Relaxed structures from a DFT study of Ti at the coincidence interface of Rh(111) with Ti-terminated TiN(111)

They can include metastable forms and reference structures, such as a clean host or a free molecule. Learned potentials proposed many of the starting structures, and made any amorphous part.

A periodic cell (N39Rh95Ti53), relaxed in r2SCAN with the first 42 atoms held:
187
Lattice="10.7495 0 0 -5.3747 9.3093 0 5.3747 -3.1031 22.6404" pbc="T T T"
N -0.007 6.211 18.443
N 8.236 -2.382 18.465
N 11.131 -1.672 18.489
N 14.062 -0.972 18.465
N 6.213 -0.243 18.474
N 9.096 0.505 18.489
N 11.999 1.18 18.489
N 4.157 1.887 18.52
N 7.029 2.67 18.52
N 9.928 3.368 18.465
N 2.043 4.051 18.474
N 4.915 4.766 18.52
N 7.847 5.515 18.474
Ti 10.742 0.004 19.644
Ti 12.8 -2.107 19.669
Ti 4.987 -1.451 19.657
Ti 7.885 -0.723 19.669
Ti 2.906 0.68 19.663
Ti 5.868 1.402 19.665
Ti 8.7 2.19 19.663
Ti 11.541 2.843 19.669
Ti 3.639 3.527 19.665
Ti 6.594 4.395 19.665
Ti 9.505 5.058 19.657
Ti 1.61 5.716 19.657
Ti 4.495 6.453 19.663
Rh 3.951 -0.752 21.787
Rh 6.628 -0.761 21.791
Rh 9.431 -0.79 21.755
Rh 12.085 -0.733 21.755
Rh 8.003 1.464 21.804
Rh 10.709 1.537 21.755
Rh 2.626 1.647 21.804
Rh 9.418 3.81 21.787
Rh 1.387 3.95 21.791
Rh 8.087 6.134 21.791
Rh -0.007 6.211 21.763
Rh 5.473 6.212 21.804
Rh 2.733 6.264 21.787
Rh 5.28 1.582 21.918
Rh 6.732 3.795 21.918
Rh 4.089 3.946 21.918
Rh -0.03 1.546 1.419
Rh 8.064 1.537 1.406
Rh 2.662 1.56 1.408
Rh 5.39 1.554 1.403
Rh -1.39 3.879 1.446
Rh 1.296 3.862 1.44
Rh 4.016 3.868 1.405
Rh 6.707 3.902 1.406
Rh 2.705 6.179 1.443
Rh 5.385 6.227 1.407
Rh -2.692 6.256 1.438
Rh 1.379 8.514 1.435
Rh 4.048 8.523 1.427
Rh -4.035 8.563 1.42
Rh -1.333 8.573 1.446
Rh -0.006 6.211 1.482
Rh 1.346 0.795 3.59
Rh 4.03 0.794 3.615
Rh 6.705 0.784 3.588
Rh 9.397 0.771 3.612
Rh -0.021 3.098 3.622
Rh 2.682 3.105 3.613
Rh 5.37 3.106 3.606
Rh 8.043 3.1 3.616
Rh -1.36 5.438 3.627
Rh 1.345 5.426 3.629
Rh 4.039 5.411 3.589
Rh 6.71 5.44 3.615
Rh -2.693 7.781 3.622
Rh 0.007 7.771 3.63
Rh 2.7 7.752 3.62
Rh 5.376 7.764 3.616
Rh 2.679 0.008 5.803
Rh 5.392 0.012 5.8
Rh 8.079 0.004 5.81
Rh 10.732 0 5.824
Rh 1.335 2.31 5.801
Rh 4.03 2.323 5.811
Rh 6.716 2.333 5.8
Rh 9.398 2.328 5.809
Rh -0.008 4.649 5.796
Rh 2.687 4.644 5.795
Rh 5.357 4.662 5.803
Rh 8.039 4.667 5.803
Rh -1.352 7.002 5.797
Rh 1.356 6.985 5.798
Rh 4.027 6.998 5.824
Rh 6.697 6.999 5.809
Rh 0.001 6.21 7.938
Rh 6.781 -0.772 7.975
Ti 9.416 -0.783 8.025
Rh 12.082 -0.761 8.014
Rh 4.068 -0.749 7.98
Rh 2.697 1.544 8.006
Rh 10.719 1.55 8.011
Rh 5.4 1.562 7.996
Rh 8.058 1.569 8.008
Rh 1.328 3.846 7.973
Rh 4.026 3.861 7.995
Rh 6.694 3.893 7.996
Rh 9.364 3.9 7.978
Rh 2.686 6.167 7.978
Rh 5.353 6.205 8.01
Rh 8.033 6.243 7.971
Rh 1.279 5.369 10.148
Rh -1.362 5.516 10.131
Rh 0.084 7.73 10.142
Rh 6.795 0.75 10.267
Rh 1.295 0.788 10.3
Rh 4.112 0.762 10.261
Rh 9.399 0.75 10.291
Rh -0.107 3.107 10.253
Rh 2.631 3.05 10.261
Rh 5.375 3.106 10.287
Rh 8.029 3.177 10.269
Rh 3.988 5.379 10.264
Rh 6.707 5.503 10.273
Rh 2.728 7.662 10.259
Rh -2.636 7.847 10.253
Rh 5.427 7.767 10.315
Ti 4.868 -1.392 12.392
Ti 7.832 -0.661 12.405
Ti 10.741 0.001 12.421
Ti 2.85 0.733 12.384
Ti 5.748 1.461 12.399
Ti 8.683 2.121 12.394
Ti 0.862 2.866 12.395
Ti 3.749 3.603 12.397
Ti 6.602 4.263 12.402
Ti 9.511 4.928 12.391
Ti 1.711 5.789 12.404
Ti 4.557 6.471 12.402
Ti 7.409 7.129 12.401
N 0.441 4.552 13.539
N -1.672 6.651 13.538
N 1.203 7.434 13.538
N 9.484 -1.17 13.573
N 12.388 -0.495 13.569
N 4.521 0.254 13.582
N 7.421 0.983 13.594
N 10.353 1.682 13.568
N 2.498 2.392 13.591
N 5.365 3.107 13.613
N 8.26 3.803 13.584
N 3.313 5.266 13.586
N 6.179 5.951 13.594
Ti -0.012 6.213 14.743
Ti 11.143 -1.673 14.792
Ti 3.288 -0.959 14.773
Ti 6.185 -0.227 14.772
Ti 9.089 0.497 14.793
Ti 11.993 1.191 14.79
Ti 4.131 1.909 14.784
Ti 7.021 2.638 14.786
Ti 9.929 3.345 14.774
Ti 2.069 4.065 14.772
Ti 4.944 4.775 14.786
Ti 7.842 5.484 14.773
Ti 2.88 6.942 14.776
N 12.802 -2.152 16.024
N 4.95 -1.429 16.015
N 7.842 -0.7 16.025
N 10.742 0.005 16.03
N 2.891 0.711 16.034
N 5.782 1.44 16.045
N 8.681 2.163 16.034
N 11.58 2.868 16.025
N 3.714 3.581 16.045
N 6.603 4.302 16.046
N 9.504 5.017 16.014
N 1.643 5.737 16.014
N 4.528 6.451 16.035
Ti 6.601 -1.899 17.273
Ti 9.491 -1.181 17.267
Ti 12.395 -0.486 17.268
Ti 4.547 0.236 17.286
Ti 7.445 0.97 17.285
Ti 10.34 1.683 17.268
Ti 2.476 2.378 17.283
Ti 5.368 3.108 17.315
Ti 8.265 3.834 17.286
Ti 0.414 4.543 17.273
Ti 3.29 5.253 17.287
Ti 6.181 5.975 17.284
Ti 9.085 6.679 17.272

A periodic cell (N39Rh95Ti53), relaxed in r2SCAN with the first 42 atoms held:
187
Lattice="10.7495 0 0 -5.3747 9.3093 0 5.3747 -3.1031 22.6404" pbc="T T T"
N -0.007 6.211 18.443
N 8.236 -2.382 18.465
N 11.131 -1.672 18.489
N 14.062 -0.972 18.465
N 6.213 -0.243 18.474
N 9.096 0.505 18.489
N 11.999 1.18 18.489
N 4.157 1.887 18.52
N 7.029 2.67 18.52
N 9.928 3.368 18.465
N 2.043 4.051 18.474
N 4.915 4.766 18.52
N 7.847 5.515 18.474
Ti 10.742 0.004 19.644
Ti 12.8 -2.107 19.669
Ti 4.987 -1.451 19.657
Ti 7.885 -0.723 19.669
Ti 2.906 0.68 19.663
Ti 5.868 1.402 19.665
Ti 8.7 2.19 19.663
Ti 11.541 2.843 19.669
Ti 3.639 3.527 19.665
Ti 6.594 4.395 19.665
Ti 9.505 5.058 19.657
Ti 1.61 5.716 19.657
Ti 4.495 6.453 19.663
Rh 3.951 -0.752 21.787
Rh 6.628 -0.761 21.791
Rh 9.431 -0.79 21.755
Rh 12.085 -0.733 21.755
Rh 8.003 1.464 21.804
Rh 10.709 1.537 21.755
Rh 2.626 1.647 21.804
Rh 9.418 3.81 21.787
Rh 1.387 3.95 21.791
Rh 8.087 6.134 21.791
Rh -0.007 6.211 21.763
Rh 5.473 6.212 21.804
Rh 2.733 6.264 21.787
Rh 5.28 1.582 21.918
Rh 6.732 3.795 21.918
Rh 4.089 3.946 21.918
Rh -0.03 1.548 1.42
Rh 8.06 1.538 1.41
Rh 2.663 1.563 1.411
Rh 5.387 1.558 1.407
Rh -1.395 3.881 1.442
Rh 1.298 3.862 1.437
Rh 4.015 3.868 1.407
Rh 6.702 3.9 1.407
Rh 2.706 6.176 1.444
Rh 5.382 6.224 1.411
Rh -2.693 6.256 1.435
Rh 1.376 8.517 1.436
Rh 4.046 8.523 1.421
Rh -4.034 8.565 1.421
Rh -1.332 8.58 1.443
Rh -0.006 6.212 1.483
Rh 1.333 0.791 3.616
Rh 4.028 0.793 3.617
Rh 6.715 0.777 3.614
Rh 9.395 0.774 3.615
Rh -0.026 3.089 3.596
Rh 2.676 3.109 3.615
Rh 5.368 3.11 3.608
Rh 8.044 3.106 3.619
Rh -1.359 5.441 3.625
Rh 1.338 5.427 3.626
Rh 4.033 5.429 3.618
Rh 6.714 5.443 3.615
Rh -2.702 7.79 3.596
Rh 0.002 7.769 3.625
Rh 2.708 7.758 3.596
Rh 5.378 7.765 3.616
Rh 2.683 0.002 5.805
Rh 5.383 0.01 5.801
Rh 8.069 0.006 5.801
Rh 10.742 0.007 5.819
Rh 1.328 2.323 5.803
Rh 4.024 2.324 5.811
Rh 6.719 2.34 5.81
Rh 9.402 2.341 5.806
Rh 2.674 4.647 5.801
Rh -0.013 4.67 5.81
Rh 5.359 4.665 5.81
Rh 8.044 4.674 5.802
Rh -1.342 6.991 5.809
Rh 1.333 6.98 5.81
Rh 4.018 6.988 5.806
Rh 6.704 7.002 5.802
Ti -0.007 6.214 7.947
Rh 4.07 -0.756 7.976
Rh 6.749 -0.762 7.966
Rh 9.402 -0.788 8.013
Rh 12.101 -0.755 8.013
Rh 2.701 1.551 8.012
Rh 5.393 1.566 7.997
Rh 8.052 1.58 8.012
Rh 10.724 1.565 8.013
Rh 1.322 3.851 7.967
Rh 4.018 3.861 7.996
Rh 6.693 3.905 7.996
Rh 9.364 3.92 7.977
Rh 2.669 6.166 7.976
Rh 5.352 6.199 8.011
Rh 8.033 6.244 7.967
Rh 1.272 5.384 10.142
Rh -1.365 5.527 10.145
Rh 0.077 7.739 10.143
Rh 2.72 7.672 10.25
Rh 1.309 0.804 10.297
Rh 4.105 0.776 10.269
Rh 6.781 0.766 10.274
Rh 9.398 0.75 10.298
Rh -0.106 3.126 10.252
Rh 2.631 3.062 10.274
Rh 5.369 3.111 10.289
Rh 8.023 3.186 10.268
Rh 3.98 5.373 10.267
Rh 6.694 5.508 10.274
Rh -2.633 7.847 10.252
Rh 5.399 7.782 10.298
Ti 4.866 -1.398 12.402
Ti 7.829 -0.67 12.397
Ti 10.74 0.002 12.412
Ti 2.851 0.73 12.391
Ti 5.749 1.46 12.404
Ti 8.683 2.116 12.39
Ti 0.863 2.862 12.397
Ti 3.75 3.601 12.403
Ti 6.605 4.262 12.404
Ti 9.518 4.924 12.402
Ti 1.717 5.793 12.403
Ti 4.567 6.473 12.393
Ti 7.408 7.129 12.397
N 0.442 4.548 13.541
N -1.672 6.651 13.542
N 1.206 7.43 13.541
N 9.485 -1.172 13.569
N 12.388 -0.496 13.569
N 4.522 0.251 13.585
N 7.422 0.98 13.595
N 10.352 1.68 13.569
N 2.498 2.39 13.594
N 5.367 3.106 13.618
N 8.262 3.803 13.587
N 3.316 5.266 13.586
N 6.181 5.95 13.594
Ti -0.009 6.21 14.746
Ti 11.144 -1.673 14.791
Ti 3.289 -0.961 14.777
Ti 6.188 -0.229 14.773
Ti 9.089 0.495 14.791
Ti 11.992 1.189 14.792
Ti 4.133 1.907 14.786
Ti 7.023 2.638 14.787
Ti 9.928 3.342 14.777
Ti 2.068 4.064 14.773
Ti 4.945 4.775 14.787
Ti 7.845 5.484 14.774
Ti 2.883 6.941 14.777
N 12.802 -2.153 16.026
N 4.951 -1.431 16.015
N 7.843 -0.701 16.026
N 10.742 0.004 16.029
N 2.891 0.71 16.035
N 5.783 1.439 16.046
N 8.682 2.161 16.035
N 11.58 2.867 16.025
N 3.715 3.581 16.046
N 6.604 4.301 16.046
N 9.505 5.016 16.015
N 1.645 5.736 16.015
N 4.529 6.45 16.035
Ti 6.601 -1.899 17.274
Ti 9.491 -1.181 17.267
Ti 12.395 -0.486 17.267
Ti 4.547 0.236 17.287
Ti 7.445 0.97 17.284
Ti 10.34 1.682 17.267
Ti 2.477 2.377 17.284
Ti 5.368 3.108 17.316
Ti 8.264 3.834 17.287
Ti 0.415 4.543 17.274
Ti 3.291 5.253 17.288
Ti 6.181 5.975 17.284
Ti 9.086 6.679 17.274

A periodic cell (N39Rh95Ti53), relaxed in r2SCAN with the first 42 atoms held:
187
Lattice="10.7495 0 0 -5.3747 9.3093 0 5.3747 -3.1031 22.6404" pbc="T T T"
N -0.007 6.211 18.443
N 8.236 -2.382 18.465
N 11.131 -1.672 18.489
N 14.062 -0.972 18.465
N 6.213 -0.243 18.474
N 9.096 0.505 18.489
N 11.999 1.18 18.489
N 4.157 1.887 18.52
N 7.029 2.67 18.52
N 9.928 3.368 18.465
N 2.043 4.051 18.474
N 4.915 4.766 18.52
N 7.847 5.515 18.474
Ti 10.742 0.004 19.644
Ti 12.8 -2.107 19.669
Ti 4.987 -1.451 19.657
Ti 7.885 -0.723 19.669
Ti 2.906 0.68 19.663
Ti 5.868 1.402 19.665
Ti 8.7 2.19 19.663
Ti 11.541 2.843 19.669
Ti 3.639 3.527 19.665
Ti 6.594 4.395 19.665
Ti 9.505 5.058 19.657
Ti 1.61 5.716 19.657
Ti 4.495 6.453 19.663
Rh 3.951 -0.752 21.787
Rh 6.628 -0.761 21.791
Rh 9.431 -0.79 21.755
Rh 12.085 -0.733 21.755
Rh 8.003 1.464 21.804
Rh 10.709 1.537 21.755
Rh 2.626 1.647 21.804
Rh 9.418 3.81 21.787
Rh 1.387 3.95 21.791
Rh 8.087 6.134 21.791
Rh -0.007 6.211 21.763
Rh 5.473 6.212 21.804
Rh 2.733 6.264 21.787
Rh 5.28 1.582 21.918
Rh 6.732 3.795 21.918
Rh 4.089 3.946 21.918
Rh -0.031 1.55 1.417
Rh 8.062 1.543 1.404
Rh 2.66 1.568 1.407
Rh 5.387 1.563 1.404
Rh -1.392 3.884 1.448
Rh 1.297 3.868 1.435
Rh 4.014 3.875 1.403
Rh 6.701 3.908 1.402
Rh 2.705 6.185 1.444
Rh 5.381 6.233 1.408
Rh -2.695 6.263 1.434
Rh 1.378 8.522 1.436
Rh 4.046 8.53 1.42
Rh -4.037 8.572 1.419
Rh -1.335 8.583 1.441
Rh -0.006 6.219 1.477
Rh 1.332 0.798 3.605
Rh 4.027 0.805 3.61
Rh 6.714 0.789 3.604
Rh 9.394 0.783 3.61
Rh -0.027 3.112 3.608
Rh 2.678 3.118 3.605
Rh 5.364 3.119 3.6
Rh 8.04 3.117 3.601
Rh -1.365 5.449 3.615
Rh 1.341 5.437 3.622
Rh 4.034 5.436 3.613
Rh 6.706 5.452 3.609
Rh -2.696 7.793 3.611
Rh 0.001 7.781 3.617
Rh 2.695 7.762 3.618
Rh 5.375 7.775 3.612
Rh 2.68 0.023 5.798
Rh 5.382 0.027 5.787
Rh 8.069 0.026 5.8
Rh 10.743 0.022 5.812
Rh 1.312 2.345 5.769
Rh 4.024 2.337 5.797
Rh 6.726 2.36 5.774
Rh 9.392 2.351 5.802
Rh -0.021 4.666 5.785
Rh 2.676 4.652 5.798
Rh 5.357 4.669 5.805
Rh 8.039 4.681 5.793
Rh -1.357 6.991 5.758
Rh 1.344 6.999 5.789
Rh 4.025 6.997 5.806
Rh 6.701 7.013 5.806
Rh -0.016 6.228 7.93
Rh 4.062 -0.755 7.957
Rh 9.406 -0.767 8.016
Rh 6.753 -0.748 7.966
Rh 12.094 -0.742 8.018
Rh 2.676 1.57 8.007
Rh 5.393 1.578 8.001
Rh 8.046 1.597 8.005
Rh 10.721 1.575 8.008
Rh 1.315 3.866 7.967
Rh 4.018 3.874 7.995
Rh 6.69 3.914 7.989
Rh 9.354 3.928 7.985
Rh 2.676 6.181 7.981
Rh 5.354 6.211 8.015
Rh 8.027 6.261 7.97
Ti 4.108 0.838 9.976
Rh 1.265 5.402 10.138
Rh 0.085 7.778 10.123
Rh -1.376 5.583 10.157
Rh 2.733 7.697 10.249
Rh 2.755 -1.357 10.273
Rh 1.285 0.837 10.305
Rh 6.767 0.778 10.284
Rh 9.402 0.769 10.305
Rh -0.112 3.135 10.251
Rh 2.622 3.069 10.279
Rh 5.36 3.119 10.289
Rh 8.017 3.214 10.267
Rh 3.971 5.388 10.262
Rh 6.689 5.537 10.284
Rh 5.41 7.81 10.307
Ti 4.865 -1.408 12.388
Ti 7.83 -0.681 12.402
Ti 10.731 -0.008 12.42
Ti 2.82 0.718 12.445
Ti 5.767 1.458 12.432
Ti 8.689 2.115 12.386
Ti 0.858 2.857 12.398
Ti 3.757 3.584 12.399
Ti 6.61 4.261 12.406
Ti 9.513 4.916 12.389
Ti 1.727 5.777 12.394
Ti 4.572 6.466 12.39
Ti 7.412 7.119 12.404
N 0.446 4.547 13.538
N -1.669 6.64 13.544
N 1.207 7.418 13.538
N 9.483 -1.179 13.573
N 12.385 -0.502 13.577
N 4.523 0.245 13.575
N 7.424 0.977 13.602
N 10.351 1.675 13.573
N 2.497 2.391 13.601
N 5.37 3.103 13.624
N 8.264 3.799 13.588
N 3.32 5.259 13.587
N 6.182 5.947 13.599
Ti -0.008 6.203 14.744
Ti 11.146 -1.672 14.794
Ti 3.296 -0.962 14.777
Ti 6.178 -0.233 14.766
Ti 9.089 0.493 14.795
Ti 11.989 1.187 14.799
Ti 4.135 1.901 14.794
Ti 7.029 2.638 14.794
Ti 9.926 3.341 14.776
Ti 2.071 4.056 14.773
Ti 4.947 4.771 14.787
Ti 7.846 5.48 14.778
Ti 2.887 6.936 14.779
N 12.803 -2.154 16.026
N 4.952 -1.435 16.014
N 7.841 -0.704 16.023
N 10.74 0.001 16.035
N 2.891 0.707 16.038
N 5.784 1.436 16.048
N 8.684 2.16 16.037
N 11.58 2.867 16.027
N 3.715 3.579 16.047
N 6.605 4.3 16.047
N 9.506 5.014 16.015
N 1.645 5.733 16.014
N 4.529 6.447 16.036
Ti 6.603 -1.9 17.274
Ti 9.491 -1.183 17.27
Ti 12.395 -0.489 17.27
Ti 4.548 0.234 17.289
Ti 7.445 0.967 17.284
Ti 10.34 1.681 17.268
Ti 2.478 2.377 17.286
Ti 5.368 3.107 17.316
Ti 8.266 3.833 17.287
Ti 0.415 4.541 17.273
Ti 3.29 5.252 17.287
Ti 6.18 5.974 17.286
Ti 9.087 6.678 17.273

A slab (N39Rh95Ti53, net moment 9.1 μB), relaxed in r2SCAN with the first 42 atoms held:
187
Lattice="10.7495 0 0 -5.3747 9.3093 0 0 0 33.36" pbc="T T F"
N -0.822 3.368 12.535
N 2.042 4.051 12.544
N -2.903 5.515 12.544
N -0.008 6.21 12.513
N 2.861 6.926 12.535
N -2.062 8.337 12.535
N 0.837 9.066 12.544
N 9.095 0.505 12.559
N 1.25 1.18 12.559
N 4.157 1.887 12.59
N 7.029 2.67 12.59
N 4.915 4.766 12.59
N 5.756 7.637 12.559
Ti 10.742 0.004 13.714
Ti 2.906 0.68 13.732
Ti 5.868 1.401 13.734
Ti 8.7 2.19 13.732
Ti 0.792 2.842 13.739
Ti 3.639 3.526 13.734
Ti 6.594 4.394 13.734
Ti -1.244 5.057 13.727
Ti 1.609 5.716 13.727
Ti 4.495 6.453 13.732
Ti -3.324 7.202 13.739
Ti -0.388 7.858 13.727
Ti 2.509 8.586 13.739
Rh -0.04 1.537 15.825
Rh -0.008 6.21 15.833
Rh 4.056 8.519 15.825
Rh -4.039 8.576 15.825
Rh 8.003 1.464 15.874
Rh 2.625 1.646 15.874
Rh -1.332 3.81 15.857
Rh 1.386 3.95 15.861
Rh -2.662 6.133 15.861
Rh 5.472 6.212 15.874
Rh 2.733 6.264 15.857
Rh 1.253 8.548 15.861
Rh -1.425 8.557 15.857
Rh 5.28 1.582 15.988
Rh 6.731 3.795 15.988
Rh 4.089 3.945 15.988
Ti 10.741 0.005 6.5
Ti 2.886 0.721 6.504
Ti 5.779 1.438 6.508
Ti 8.673 2.152 6.504
Ti 0.819 2.868 6.503
Ti 3.713 3.585 6.508
Ti 6.606 4.3 6.508
Ti -1.249 5.016 6.503
Ti 1.646 5.734 6.503
Ti 4.54 6.449 6.504
Ti -3.317 7.165 6.503
Ti -0.423 7.883 6.503
Ti 2.472 8.599 6.503
N 4.54 0.244 7.633
N 7.434 0.962 7.633
N -0.42 1.676 7.63
N 2.475 2.39 7.633
N 5.367 3.107 7.636
N 8.26 3.824 7.633
N 0.407 4.538 7.629
N 3.3 5.255 7.633
N 6.191 5.971 7.633
N -1.664 6.688 7.629
N 1.233 7.406 7.629
N 4.125 8.121 7.63
N -3.729 8.835 7.63
Ti 9.088 0.484 8.842
Ti 1.235 1.196 8.841
Ti -0.837 3.348 8.843
Ti 2.059 4.058 8.843
Ti -2.905 5.497 8.843
Ti -0.008 6.211 8.838
Ti 2.886 6.925 8.843
Ti 5.778 7.642 8.841
Ti -2.073 8.36 8.843
Ti 0.823 9.077 8.843
Ti 4.13 1.914 8.851
Ti 7.02 2.633 8.851
Ti 4.951 4.776 8.851
N 10.742 0.004 10.096
N 2.889 0.716 10.098
N 5.782 1.44 10.106
N 8.677 2.158 10.098
N 0.825 2.866 10.093
N 3.715 3.581 10.106
N 6.603 4.301 10.106
N -1.249 5.017 10.088
N 1.646 5.733 10.089
N 4.534 6.449 10.098
N -3.321 7.162 10.093
N -0.421 7.882 10.089
N 2.472 8.604 10.093
Ti -0.411 1.68 11.343
Ti 4.117 8.126 11.343
Ti -3.729 8.825 11.343
Ti 4.551 0.238 11.36
Ti 7.446 0.971 11.36
Ti 2.477 2.375 11.359
Ti 5.367 3.107 11.386
Ti 8.26 3.836 11.36
Ti 0.413 4.539 11.351
Ti 3.289 5.249 11.361
Ti 6.177 5.977 11.359
Ti -1.665 6.681 11.352
Ti 1.229 7.411 11.352
Rh 1.327 0.798 18.11
Rh 6.675 0.757 18.15
Rh 9.391 0.766 18.111
Rh 0.009 3.123 18.119
Rh 2.679 3.155 18.148
Rh -1.328 5.419 18.138
Rh 6.752 5.412 18.145
Rh 1.339 5.462 18.137
Rh -2.689 7.74 18.115
Rh -0.032 7.749 18.138
Rh 2.659 7.768 18.115
Rh 5.385 7.762 18.119
Rh 3.98 0.772 18.154
Rh 5.368 3.113 18.191
Rh 8.082 3.076 18.155
Rh 4.038 5.474 18.151
Rh 2.673 0.005 20.304
Rh 5.349 0.004 20.335
Rh 8.043 0.011 20.301
Rh 10.743 0.002 20.312
Rh -1.339 2.319 20.322
Rh 1.34 2.331 20.32
Rh 4.016 2.335 20.343
Rh 6.712 2.322 20.343
Rh 8.064 4.645 20.333
Rh 0.004 4.656 20.323
Rh 2.69 4.677 20.333
Rh 5.377 4.654 20.326
Rh -1.36 6.98 20.325
Rh 1.336 6.997 20.324
Rh 4.03 7.004 20.323
Rh 6.708 6.984 20.32
Rh -0.003 1.543 22.528
Rh 2.677 1.55 22.532
Rh 5.368 1.554 22.537
Rh 8.064 1.55 22.531
Rh -1.347 3.879 22.528
Rh 1.342 3.882 22.527
Rh 4.027 3.889 22.535
Rh 6.715 3.886 22.536
Rh -2.701 6.215 22.526
Rh -0.005 6.214 22.523
Rh 2.692 6.221 22.526
Rh 5.37 6.226 22.533
Rh -4.047 8.533 22.53
Rh -1.356 8.536 22.528
Rh 1.342 8.538 22.526
Rh 4.035 8.537 22.532
Rh 1.327 0.76 24.71
Rh 4.02 0.778 24.704
Rh 6.716 0.778 24.703
Rh 9.41 0.763 24.709
Rh -0.004 3.101 24.702
Rh 2.68 3.107 24.701
Rh 5.368 3.111 24.706
Rh 8.057 3.107 24.702
Rh -1.355 5.437 24.7
Rh 1.342 5.439 24.7
Rh 4.035 5.454 24.705
Rh 6.7 5.453 24.707
Rh -2.718 7.762 24.706
Rh -0.008 7.762 24.7
Rh 2.701 7.766 24.706
Ti 5.368 7.763 24.796
Rh 5.372 0 26.848
Rh 4.025 2.332 26.85
Rh 6.719 2.333 26.85
Rh -0.002 4.66 26.846
Rh -1.34 6.985 26.85
Rh 1.334 6.987 26.85
Rh 8.068 0.001 26.861
Rh -1.349 2.338 26.854
Rh 1.345 2.337 26.853
Rh -2.687 4.653 26.851
Rh 2.681 4.653 26.851
Rh 5.37 4.669 26.86
Rh 4.034 6.99 26.869
Rh 6.708 6.988 26.871
Rh -2.699 9.306 26.86
Rh 5.371 9.305 26.872
